Relaxed point defects in Y2O3 (Ia-3)

Each is one defect in a periodic cell, named by the atoms that it adds and removes. Nearby atoms may have rearranged, and its site needn't be the most stable one. Unless it was free, the lattice is the bulk crystal's, which may come from another functional.

F in place of one O atom (FO47Y32, charge -1), relaxed in r2SCAN:
80
Lattice="0 0 -10.6104 0 10.6104 0 10.6104 0 0" pbc="T T T"
Y 10.594 5.321 -10.569
Y 2.651 8.281 -10.603
O 3.807 1.38 -9.577
O 6.812 3.922 -9.599
O 9.111 9.238 -9.587
O 1.479 6.703 -9.548
O 6.682 1.041 -9.15
O 9.557 1.491 -9.248
O 1.03 3.8 -9.227
O 6.339 6.79 -9.249
O 4.256 9.132 -9.237
O 3.933 4.264 -9.136
O 9.217 6.375 -9.099
O 1.365 9.592 -9.101
Y 5.307 2.659 -8.313
Y 0.005 7.942 -8.3
Y 2.317 5.312 -7.969
Y 7.636 5.286 -7.969
Y 8.272 10.603 -7.993
Y 2.989 0.031 -7.941
Y 0.004 2.641 -7.624
Y 5.301 7.956 -7.638
O 9.252 4.219 -6.792
O 3.943 6.358 -6.819
O 6.67 9.563 -6.812
O 1.364 1.035 -6.727
O 4.279 1.508 -6.695
O 6.375 3.813 -6.716
O 1.063 6.792 -6.672
O 9.521 9.068 -6.717
O 1.529 3.907 -6.46
O 9.109 1.327 -6.361
O 6.821 6.685 -6.395
O 3.802 9.236 -6.367
Y 10.563 10.473 -5.417
Y 5.274 0.008 -5.325
Y 7.951 2.976 -5.319
Y 5.349 5.32 -5.326
Y 2.658 7.615 -5.308
Y 7.934 8.259 -5.303
Y 2.6 2.42 -5.228
Y 0.111 5.181 -5.197
O 3.984 3.895 -4.4
O 6.778 1.358 -4.28
O 1.497 9.26 -4.274
O 9.122 6.658 -4.246
O 4.262 6.769 -3.952
F 0.829 1.276 -3.901
O 9.47 3.759 -3.91
O 6.326 9.094 -3.941
O 9.217 9.545 -3.854
O 3.857 1.027 -3.829
O 6.696 4.263 -3.819
O 1.39 6.448 -3.796
Y 5.304 2.646 -3.033
Y 10.6 7.952 -2.994
Y 2.912 5.148 -2.781
Y 8.29 5.3 -2.66
Y 7.615 10.603 -2.671
Y 2.337 10.56 -2.614
Y 0.112 2.822 -2.33
Y 5.271 7.912 -2.322
O 9.237 1.028 -1.525
O 6.677 6.347 -1.509
O 3.918 9.56 -1.497
O 6.348 1.482 -1.403
O 4.269 3.796 -1.417
O 9.553 6.815 -1.366
O 1.046 9.114 -1.372
O 1.399 4.378 -1.327
O 1.5 1.396 -1.089
O 6.779 9.225 -1.057
O 9.147 3.945 -1.045
O 3.806 6.688 -1.025
Y 5.301 0.005 -0.014
Y 10.598 0.021 -0.033
Y 7.977 2.308 -0.048
Y 2.655 3.017 -0.008
Y 5.282 5.304 -0.04
Y 7.942 7.618 -0.009

F in place of one O atom (FO47Y32, atomic moments summing to 0.6 μB), loosely relaxed in r2SCAN:
80
Lattice="0 0 -10.6104 0 10.6104 0 10.6104 0 0" pbc="T T T"
Y 5.31 0.016 -10.596
Y 7.924 2.307 -10.588
Y 0.016 5.32 -10.58
Y 2.658 8.283 -10.602
O 3.783 1.387 -9.585
O 6.782 3.933 -9.574
O 1.513 6.672 -9.557
O 9.126 9.238 -9.577
O 9.561 1.489 -9.234
O 1.042 3.788 -9.225
O 3.909 4.321 -9.244
O 6.355 6.805 -9.25
O 4.265 9.117 -9.245
O 6.668 1.05 -9.111
O 9.237 6.351 -9.115
O 1.377 9.57 -9.122
Y 5.218 2.731 -8.271
Y 0.021 7.933 -8.315
Y 8.279 0.001 -7.976
Y 7.614 5.302 -7.963
Y 3.014 10.588 -7.967
Y 2.361 5.215 -7.893
Y 10.6 2.655 -7.599
Y 5.31 7.953 -7.625
O 1.414 1.055 -6.772
O 9.22 4.261 -6.794
O 3.912 6.412 -6.819
O 6.696 9.547 -6.797
O 4.362 1.358 -6.732
O 6.416 3.787 -6.701
O 1.039 6.791 -6.679
O 9.577 9.101 -6.697
O 6.784 6.665 -6.36
O 9.129 1.352 -6.343
O 1.379 3.917 -6.288
O 3.808 9.215 -6.348
Y 2.839 2.431 -5.522
Y 5.233 5.233 -5.388
Y 10.598 10.538 -5.395
Y 7.952 2.983 -5.303
Y 10.584 5.322 -5.305
Y 2.653 7.614 -5.309
Y 7.938 8.276 -5.315
Y 5.307 10.568 -5.301
O 6.786 1.361 -4.26
O 1.497 9.279 -4.263
O 3.793 3.931 -4.2
O 9.096 6.691 -4.242
F 0.987 1.537 -3.952
O 3.873 1.071 -3.87
O 9.576 3.788 -3.91
O 4.256 6.793 -3.944
O 6.37 9.095 -3.921
O 6.675 4.248 -3.829
O 1.361 6.372 -3.805
O 9.245 9.589 -3.838
Y 5.294 2.653 -3.003
Y 10.606 7.966 -2.991
Y 7.612 0.002 -2.655
Y 2.991 5.326 -2.654
Y 8.283 5.306 -2.661
Y 2.364 10.578 -2.641
Y 5.31 7.947 -2.324
Y 10.55 2.717 -2.238
O 9.227 1.055 -1.492
O 1.359 4.279 -1.491
O 6.697 6.365 -1.518
O 3.931 9.577 -1.509
O 6.34 1.493 -1.382
O 4.262 3.818 -1.401
O 9.573 6.8 -1.376
O 1.059 9.12 -1.379
O 1.486 1.389 -1.135
O 3.821 6.701 -1.059
O 9.113 3.931 -1.024
O 6.797 9.238 -1.043
Y 0.004 0.004 -0.004
Y 2.656 3.011 -0.025
Y 5.314 5.312 -0.031
Y 7.961 7.62 -0.002

F in place of one O atom (FO95Y64, charge +1), relaxed in r2SCAN:
160
Lattice="-10.6104 -10.6104 0 -10.6104 0 -10.6104 0 -10.6104 -10.6104" pbc="T T T"
O -12.109 -11.989 -20.175
O -14.873 -14.424 -19.844
O -17.293 -16.958 -19.729
Y -13.607 -15.915 -18.567
Y -12.937 -10.611 -18.585
Y -15.92 -13.265 -18.226
Y -10.612 -7.96 -18.221
O -17.295 -14.875 -17.408
O -14.538 -11.657 -17.409
O -9.217 -9.567 -17.355
O -16.941 -19.716 -17.306
O -14.878 -17.406 -17.296
O -11.662 -12.121 -17.303
O -19.718 -17.304 -16.956
O -14.423 -14.537 -16.959
O -12.091 -9.254 -16.952
Y -10.647 -10.701 -15.998
Y -7.87 -8.274 -15.993
Y -13.267 -18.224 -15.915
Y -15.909 -15.906 -15.913
Y -10.613 -15.911 -15.914
Y -18.57 -13.607 -15.917
Y -13.286 -12.929 -15.908
O -14.443 -19.843 -14.869
O -17.408 -17.29 -14.882
O -12.106 -14.529 -14.867
O -9.112 -11.941 -14.869
O -14.424 -9.234 -14.876
F -9.599 -9.084 -14.558
O -11.657 -17.404 -14.537
O -16.96 -14.42 -14.534
O -14.872 -12.104 -14.535
O -11.619 -6.838 -14.532
O -14.542 -16.962 -14.416
O -19.845 -14.875 -14.423
O -9.231 -14.851 -14.42
O -11.978 -11.637 -14.437
O -6.746 -9.548 -14.443
Y -15.92 -18.564 -13.604
Y -10.615 -13.264 -13.602
Y -18.223 -15.905 -13.264
Y -12.922 -15.915 -13.259
Y -13.612 -10.608 -13.267
Y -2.999 -10.611 -13.262
Y -12.921 -5.297 -13.269
Y -8.249 -10.672 -13.217
Y -10.612 -18.566 -12.92
Y -15.916 -13.262 -12.915
Y -5.293 -13.279 -12.921
Y -10.664 -7.898 -12.837
O -11.996 -20.174 -12.103
O -9.234 -16.956 -12.104
O -14.539 -14.871 -12.102
O -17.295 -11.653 -12.103
O -6.676 -11.664 -12.105
O -11.985 -9.56 -12.107
O -9.24 -6.339 -12.098
O -11.651 -14.418 -11.989
O -20.182 -12.105 -11.986
O -9.549 -12.114 -11.984
O -14.871 -9.119 -11.99
O -4.272 -9.118 -11.989
O -6.355 -6.793 -11.994
O -11.656 -3.815 -11.989
O -12.106 -17.292 -11.652
O -17.414 -14.534 -11.653
O -6.792 -14.538 -11.654
O -14.42 -11.986 -11.655
O -3.813 -11.992 -11.655
O -9.115 -9.226 -11.733
O -12.102 -6.683 -11.645
Y -10.615 -21.217 -10.615
Y -7.96 -18.224 -10.613
Y -10.614 -15.919 -10.608
Y -13.264 -13.607 -10.611
Y -18.568 -12.914 -10.614
Y -7.952 -12.939 -10.59
Y -15.918 -10.613 -10.614
Y -10.607 -10.618 -10.61
Y -5.296 -10.613 -10.601
Y -13.274 -8.315 -10.599
Y -2.656 -8.296 -10.613
Y -7.953 -7.611 -10.615
Y -10.605 -5.286 -10.596
Y -5.306 -5.301 -10.609
Y -13.265 -2.998 -10.61
O -9.117 -14.541 -9.563
O -12.097 -11.986 -9.575
O -17.409 -9.232 -9.564
O -6.809 -9.236 -9.58
O -14.416 -6.685 -9.572
O -3.817 -6.683 -9.568
O -9.116 -3.922 -9.564
O -9.568 -17.414 -9.226
O -14.873 -14.422 -9.231
O -16.962 -12.102 -9.23
O -6.347 -12.106 -9.233
O -11.644 -9.122 -9.239
O -1.049 -9.116 -9.226
O -9.567 -6.801 -9.238
O -11.991 -14.872 -9.115
O -9.232 -11.654 -9.122
O -14.534 -9.569 -9.12
O -3.933 -9.566 -9.118
O -6.689 -6.351 -9.121
O -11.988 -4.26 -9.117
O -9.236 -1.033 -9.108
Y -10.613 -13.265 -8.302
Y -5.31 -7.955 -8.303
Y -15.904 -7.95 -8.32
Y -10.606 -2.66 -8.315
Y -8.301 -15.913 -7.961
Y -18.22 -10.618 -7.967
Y -12.916 -10.612 -7.957
Y -7.617 -10.609 -7.956
Y -8.3 -5.306 -7.953
Y -2.997 -5.309 -7.959
Y -10.612 -7.956 -7.612
Y -5.304 -2.656 -7.615
O -14.54 -11.652 -6.796
O -9.235 -9.566 -6.799
O -1.375 -6.361 -6.796
O -11.991 -6.345 -6.795
O -6.686 -4.259 -6.794
O -9.57 -14.429 -6.684
O -11.657 -12.106 -6.686
O -6.352 -9.117 -6.688
O -4.259 -6.805 -6.684
O -9.568 -3.799 -6.681
O -6.801 -11.99 -6.351
O -3.811 -3.929 -6.351
O -12.109 -9.231 -6.349
O -9.119 -6.678 -6.347
O -6.8 -1.373 -6.349
Y -10.606 -15.914 -5.308
Y -13.262 -12.922 -5.308
Y -10.612 -10.61 -5.305
Y -5.312 -10.609 -5.308
Y -7.96 -8.301 -5.304
Y -2.654 -7.622 -5.307
Y -5.303 -5.308 -5.308
Y -7.952 -2.994 -5.306
Y -5.299 -0.013 -5.305
O -9.12 -11.991 -4.261
O -6.796 -6.681 -4.262
O -1.495 -3.94 -4.266
O -9.57 -9.117 -3.927
O -6.347 -3.811 -3.928
O -4.268 -1.493 -3.928
O -11.995 -11.659 -3.813
O -6.685 -9.566 -3.812
O -3.913 -6.353 -3.818
Y -10.611 -13.262 -2.997
Y -5.307 -7.957 -2.999
Y -8.304 -10.609 -2.653
Y -7.615 -5.305 -2.653
O -3.921 -4.269 -1.499
O -6.349 -6.799 -1.38
O -9.121 -9.231 -1.042
Y -5.305 -5.308 -0.002

F in place of one O atom (FO47Y32, charge +1), loosely relaxed in HSE06:
80
Lattice="0 0 -10.6104 0 10.6104 0 10.6104 0 0" pbc="T T T"
Y 7.944 2.292 -10.605
Y 0.006 5.322 -10.595
Y 2.658 8.291 -10.598
Y 5.313 10.606 -10.608
O 3.807 1.378 -9.581
O 6.798 3.918 -9.575
O 1.492 6.688 -9.562
O 9.122 9.231 -9.575
O 9.571 1.485 -9.233
O 1.045 3.809 -9.231
O 6.35 6.791 -9.232
O 4.261 9.118 -9.233
O 6.687 1.041 -9.129
O 3.92 4.258 -9.126
O 9.228 6.348 -9.12
O 1.379 9.576 -9.12
Y 5.312 2.661 -8.328
Y 0.002 7.947 -8.324
Y 2.307 5.307 -7.96
Y 7.609 5.299 -7.961
Y 3.007 10.599 -7.973
Y 8.293 10.609 -7.977
Y 0 2.651 -7.611
Y 5.302 7.951 -7.616
O 9.232 4.249 -6.789
O 3.922 6.348 -6.793
O 6.686 9.561 -6.798
O 1.397 1.044 -6.749
O 4.276 1.499 -6.706
O 6.347 3.81 -6.693
O 1.041 6.801 -6.688
O 9.561 9.103 -6.702
O 1.497 3.917 -6.35
O 6.797 6.686 -6.354
O 3.814 9.232 -6.354
O 9.132 1.36 -6.346
Y 2.745 2.335 -5.39
Y 10.571 10.517 -5.394
Y 7.95 2.992 -5.31
Y 0.005 5.312 -5.31
Y 5.316 5.311 -5.309
Y 2.658 7.609 -5.311
Y 7.938 8.295 -5.304
Y 5.312 10.597 -5.314
O 6.778 1.376 -4.262
O 3.82 3.929 -4.276
O 9.118 6.682 -4.262
O 1.493 9.275 -4.257
F 1.009 1.529 -3.948
O 9.599 3.784 -3.918
O 4.264 6.799 -3.927
O 6.344 9.119 -3.927
O 3.863 1.062 -3.842
O 6.699 4.255 -3.817
O 1.382 6.368 -3.818
O 9.238 9.578 -3.835
Y 5.302 2.658 -3.006
Y 10.607 7.956 -2.997
Y 3.004 5.318 -2.656
Y 8.302 5.317 -2.657
Y 7.604 10.607 -2.655
Y 2.358 10.55 -2.607
Y 5.319 7.941 -2.304
Y 10.553 2.719 -2.222
O 9.227 1.056 -1.498
O 1.373 4.275 -1.488
O 6.692 6.341 -1.493
O 3.93 9.557 -1.494
O 6.341 1.486 -1.39
O 4.254 3.818 -1.394
O 9.568 6.795 -1.383
O 1.059 9.113 -1.379
O 1.488 1.388 -1.123
O 9.122 3.925 -1.035
O 3.82 6.688 -1.045
O 6.794 9.226 -1.048
Y 2.657 3.005 -0.009
Y 5.304 5.303 -0.002
Y 7.957 7.607 -0.004
Y 10.606 10.606 -0.007

F in place of one O atom (FO47Y32, atomic moments summing to 0.5 μB), relaxed in HSE06:
80
Lattice="0 0 -10.6104 0 10.6104 0 10.6104 0 0" pbc="T T T"
Y 5.311 0.011 -10.6
Y 7.923 2.302 -10.586
Y 0.015 5.325 -10.582
Y 2.657 8.285 -10.604
O 3.795 1.392 -9.587
O 6.781 3.931 -9.574
O 1.503 6.68 -9.561
O 9.128 9.232 -9.579
O 9.559 1.484 -9.23
O 1.042 3.8 -9.219
O 3.909 4.321 -9.239
O 6.358 6.799 -9.246
O 4.261 9.121 -9.242
O 6.675 1.044 -9.122
O 9.233 6.355 -9.121
O 1.381 9.567 -9.126
Y 5.228 2.728 -8.278
Y 0.02 7.933 -8.319
Y 7.615 5.3 -7.964
Y 3.018 10.595 -7.971
Y 8.282 10.607 -7.98
Y 2.358 5.224 -7.898
Y 10.605 2.652 -7.597
Y 5.309 7.951 -7.623
O 1.416 1.053 -6.762
O 9.22 4.256 -6.791
O 3.912 6.41 -6.811
O 6.698 9.544 -6.793
O 4.36 1.366 -6.736
O 6.415 3.797 -6.703
O 1.041 6.788 -6.682
O 9.571 9.102 -6.702
O 6.785 6.67 -6.367
O 3.813 9.216 -6.354
O 9.132 1.354 -6.349
O 1.387 3.912 -6.291
Y 2.836 2.422 -5.514
Y 5.245 5.244 -5.38
Y 10.588 10.53 -5.397
Y 7.952 2.987 -5.304
Y 10.59 5.317 -5.306
Y 2.655 7.615 -5.313
Y 7.936 8.28 -5.312
Y 5.306 10.575 -5.304
O 6.782 1.367 -4.258
O 1.492 9.279 -4.259
O 3.804 3.927 -4.207
O 9.102 6.692 -4.244
O 3.868 1.071 -3.866
F 0.973 1.524 -3.941
O 9.573 3.795 -3.903
O 4.25 6.79 -3.941
O 6.368 9.103 -3.92
O 6.681 4.244 -3.829
O 1.368 6.376 -3.812
O 9.241 9.583 -3.839
Y 5.294 2.654 -3.004
Y 10.606 7.963 -2.994
Y 7.609 0.002 -2.656
Y 2.994 5.321 -2.659
Y 8.285 5.312 -2.661
Y 2.36 10.576 -2.633
Y 5.311 7.944 -2.323
Y 10.545 2.72 -2.226
O 9.222 1.056 -1.486
O 1.362 4.278 -1.483
O 6.697 6.365 -1.511
O 3.927 9.572 -1.506
O 6.341 1.487 -1.385
O 4.257 3.821 -1.403
O 9.569 6.798 -1.38
O 1.059 9.122 -1.382
O 1.482 1.393 -1.133
O 3.823 6.702 -1.065
O 9.113 3.93 -1.024
O 6.793 9.233 -1.049
Y 0.003 0.002 -0.002
Y 2.656 3.016 -0.016
Y 5.311 5.311 -0.029
Y 7.958 7.616 -0.004

F in place of one O atom (FO47Y32, charge -1), relaxed in HSE06:
80
Lattice="0 0 -10.6104 0 10.6104 0 10.6104 0 0" pbc="T T T"
Y 10.595 5.322 -10.571
Y 2.655 8.287 -10.602
O 3.814 1.383 -9.579
O 6.809 3.919 -9.598
O 9.116 9.232 -9.585
O 1.477 6.708 -9.545
O 9.556 1.483 -9.245
O 1.03 3.806 -9.226
O 6.344 6.787 -9.245
O 4.258 9.132 -9.234
O 6.687 1.039 -9.149
O 3.929 4.26 -9.142
O 9.215 6.375 -9.104
O 1.37 9.589 -9.107
Y 5.309 2.657 -8.321
Y 0.006 7.941 -8.305
Y 2.313 5.312 -7.969
Y 7.631 5.288 -7.968
Y 8.277 10.599 -7.994
Y 2.999 0.028 -7.944
Y 0.003 2.641 -7.622
Y 5.304 7.955 -7.633
O 9.248 4.212 -6.789
O 3.94 6.36 -6.816
O 6.676 9.558 -6.806
O 1.369 1.037 -6.726
O 4.293 1.49 -6.712
O 6.376 3.819 -6.722
O 1.068 6.787 -6.677
O 9.523 9.073 -6.718
O 1.525 3.904 -6.468
O 9.109 1.328 -6.367
O 6.818 6.688 -6.393
O 3.81 9.231 -6.371
Y 10.559 10.476 -5.417
Y 5.276 0.005 -5.327
Y 7.95 2.981 -5.319
Y 5.347 5.322 -5.323
Y 2.658 7.613 -5.31
Y 7.934 8.264 -5.301
Y 2.609 2.432 -5.233
Y 0.115 5.174 -5.192
O 3.993 3.894 -4.401
O 6.768 1.362 -4.276
O 1.493 9.26 -4.273
O 9.124 6.661 -4.238
F 0.825 1.27 -3.897
O 9.46 3.769 -3.906
O 4.258 6.768 -3.949
O 6.328 9.098 -3.937
O 9.211 9.541 -3.854
O 3.853 1.031 -3.835
O 6.696 4.262 -3.822
O 1.391 6.455 -3.805
Y 5.302 2.648 -3.033
Y 10.6 7.951 -2.999
Y 2.899 5.14 -2.788
Y 8.289 5.302 -2.66
Y 7.607 10.604 -2.668
Y 2.336 10.56 -2.611
Y 0.111 2.831 -2.332
Y 5.271 7.912 -2.314
O 9.223 1.021 -1.508
O 6.68 6.35 -1.501
O 3.915 9.559 -1.492
O 6.348 1.478 -1.402
O 4.262 3.806 -1.423
O 9.55 6.811 -1.37
O 1.051 9.12 -1.376
O 1.398 4.379 -1.322
O 1.492 1.402 -1.097
O 6.778 9.22 -1.057
O 9.148 3.944 -1.047
O 3.82 6.699 -1.015
Y 5.305 0.002 -0.011
Y 10.597 0.019 -0.032
Y 7.977 2.302 -0.045
Y 2.655 3.022 -0.01
Y 5.282 5.306 -0.038
Y 7.943 7.613 -0.008
